Relaxed point defects in Ir3Ge7 (Im-3m)

Each is one defect in a periodic cell, named by the atoms that it adds and removes. Nearby atoms may have rearranged, and its site needn't be the most stable one. Unless it was free, the lattice is the bulk crystal's, which may come from another functional.

As in place of one Ir atom (AsGe56Ir23), relaxed in r2SCAN:
80
Lattice="-8.7044 -8.7044 0 -8.7044 0 8.7044 17.4088 17.4088 -17.4088" pbc="T T T"
Ge 15.934 15.952 -15.965
Ge 9.906 10.437 -15.677
Ir 8.635 8.705 -14.406
Ir 10.077 13.055 -13.059
Ir 13.085 15.977 -13.139
Ge 6.497 8.7 -13.011
Ge 8.687 10.884 -13
Ge 2.997 5.712 -11.698
Ge 5.81 11.571 -11.604
Ge 4.21 8.588 -10.862
Ge 8.722 13.065 -10.88
Ge 10.277 15.838 -10.277
Ge 7.283 10.143 -10.157
Ge 4.209 6.549 -8.822
Ir 0.023 2.973 -8.708
Ge 2.22 4.34 -8.716
Ir 0.041 5.765 -8.726
Ir 5.875 8.708 -8.701
Ge 4.431 10.89 -8.709
Ge 6.547 13.053 -8.721
As 2.621 9.093 -8.319
Ge -1.394 1.442 -7.263
Ir 4.377 13.079 -7.303
Ge 1.321 7.17 -7.116
Ge 0.028 4.349 -6.537
Ge 4.431 8.7 -6.518
Ge -2.868 2.876 -5.828
Ge -2.87 5.788 -5.823
Ge 2.964 5.79 -5.812
Ge 2.961 11.657 -5.752
Ge -2.157 -0.016 -4.357
Ge 0.027 2.169 -4.357
Ir -1.37 4.345 -4.361
Ir 1.41 4.348 -4.357
Ge 2.202 8.688 -4.373
Ir -4.33 -1.41 -4.329
Ir -4.327 1.402 -4.33
Ge -0.001 6.522 -4.33
Ge -5.797 -2.9 -2.9
Ge -2.869 2.883 -2.917
Ge -2.882 5.811 -2.894
Ir 0.027 8.694 -2.948
Ge 2.876 11.565 -2.895
Ge -4.341 -0.008 -2.178
Ge -0.002 4.375 -2.184
Ge -7.228 -1.456 -1.457
Ge -1.475 1.444 -1.458
Ge 1.321 1.59 -1.536
Ir -4.33 -4.329 -1.41
Ge -7.243 1.438 -1.442
Ir -4.323 4.271 -1.432
Ge -1.435 7.258 -1.448
Ge -6.503 -4.373 -0.017
Ir -8.677 -2.948 -0.012
Ge -4.34 -2.178 -0.009
Ir -5.742 -0.008 -0.009
Ir -2.953 -0.02 -0.02
Ge -4.339 2.15 -0.015
Ir -0.07 3.003 -0.001
Ge -2.207 4.399 -0.005
Ge -10.125 -1.452 1.438
Ge -7.243 -1.441 1.437
Ge -7.228 1.449 1.448
Ge -1.521 1.445 1.444
Ir -4.343 4.299 1.393
Ge -4.34 -0.015 2.149
Ge -8.722 -4.295 2.179
Ge -11.598 -5.804 2.899
Ge -5.829 -2.894 2.86
Ge -5.801 2.885 2.885
Ge -2.894 5.805 2.867
Ir -8.681 -0.003 2.972
Ge -6.484 -0.011 4.339
Ir -4.343 1.393 4.299
Ir -10.101 -4.352 4.352
Ge -8.687 -2.175 4.36
Ge -14.444 -5.812 5.789
Ge -11.575 -2.895 5.81
Ir -8.663 -0.02 5.764
Ge -10.132 -1.458 7.246

As in place of one Ge atom (AsGe55Ir24), relaxed in r2SCAN:
80
Lattice="-8.7044 -8.7044 0 -8.7044 0 8.7044 17.4088 17.4088 -17.4088" pbc="T T T"
Ge 10.163 10.169 -15.965
Ir 13.061 13.061 -16.015
Ge 11.605 11.615 -14.518
Ir 4.352 7.307 -13.055
Ge 6.523 8.706 -13.055
Ge 8.703 10.891 -13.056
Ir 10.106 13.062 -13.056
Ge 2.9 2.911 -11.593
Ge 2.9 5.813 -11.599
Ge 5.813 11.601 -11.6
Ge 4.353 8.706 -10.881
Ge 8.706 13.06 -10.883
Ge 7.253 10.164 -10.158
Ge 10.162 15.954 -10.162
Ge 1.459 1.465 -10.146
Ir 4.357 4.357 -10.096
Ir 0.002 2.961 -8.701
Ge 2.179 4.354 -8.703
Ge 4.357 6.533 -8.707
Ir 2.958 8.706 -8.707
Ir 5.753 8.706 -8.707
Ge 4.357 10.879 -8.706
Ge 6.532 13.06 -8.703
Ir 8.706 14.451 -8.706
Ge 1.458 7.243 -7.261
Ge -1.455 -1.453 -7.246
Ge -1.454 1.457 -7.247
Ge 1.458 1.458 -7.243
Ge -1.452 7.248 -7.249
Ge 0.001 4.351 -6.524
Ge 4.359 8.705 -6.536
Ge -2.891 5.811 -5.805
Ge 2.9 5.797 -5.814
Ge 5.81 11.604 -5.809
Ir 0.007 8.706 -5.749
Ge -2.166 0.004 -4.351
Ge 0.007 2.176 -4.351
Ir 1.401 4.35 -4.351
Ir -1.394 4.351 -4.351
Ge 0 6.521 -4.352
Ir 4.351 7.309 -4.351
As 2.179 8.706 -4.351
Ir 4.352 10.104 -4.351
Ir 0.007 8.706 -2.952
Ge -5.804 -2.908 -2.889
Ge -2.895 2.899 -2.893
Ge -2.891 5.811 -2.896
Ge -4.345 0 -2.166
Ge 0.001 4.351 -2.178
Ge -1.454 -1.453 -1.456
Ge -1.454 1.457 -1.455
Ge 1.458 1.458 -1.458
Ge -1.451 7.248 -1.453
Ge -7.246 -1.462 -1.442
Ir -8.702 -5.743 -0.001
Ge -6.525 -4.351 0.001
Ir -8.703 -2.958 0.003
Ge -4.348 -2.171 0.004
Ir -5.747 0.002 0.005
Ir -2.952 0.002 0.005
Ge -4.348 2.175 0.003
Ge -2.173 4.355 0.002
Ir -4.347 4.352 1.394
Ge -10.156 -7.245 1.456
Ge -7.247 -1.455 1.461
Ge -8.703 -4.349 2.18
Ge -4.352 0.002 2.179
Ge -11.596 -5.808 2.899
Ge -11.599 -2.896 2.896
Ge -5.804 -2.891 2.896
Ge -5.803 2.895 2.896
Ir -8.699 0.002 2.954
Ir -13.057 -7.304 4.354
Ir -10.098 -4.347 4.353
Ge -8.697 -2.172 4.353
Ge -6.526 0.002 4.353
Ge -14.509 -5.81 5.81
Ge -11.599 -2.896 5.811
Ir -8.699 0.002 5.752
Ir -13.052 -4.353 7.313
